Relaxed crystal structures

GdCu (Pm-3m), relaxed in PBE:
{"group": "Pm-3m", "cell": {"a": 3.512}, "sites": [["Gd", "1a", 0, 0, 0], ["Cu", "1b", 0.5, 0.5, 0.5]]}

LaAl (Pm-3m), relaxed in PBE:
{"group": "Pm-3m", "cell": {"a": 3.804}, "sites": [["La", "1a", 0, 0, 0], ["Al", "1b", 0.5, 0.5, 0.5]]}

YPb (Pm-3m), relaxed in PBE:
{"group": "Pm-3m", "cell": {"a": 3.87}, "sites": [["Y", "1a", 0, 0, 0], ["Pb", "1b", 0.5, 0.5, 0.5]]}

BaIr (Pm-3m), relaxed in PBE:
{"group": "Pm-3m", "cell": {"a": 3.771}, "sites": [["Ba", "1a", 0, 0, 0], ["Ir", "1b", 0.5, 0.5, 0.5]]}

YZr (Pm-3m), relaxed in PBE:
{"group": "Pm-3m", "cell": {"a": 3.782}, "sites": [["Y", "1a", 0, 0, 0], ["Zr", "1b", 0.5, 0.5, 0.5]]}
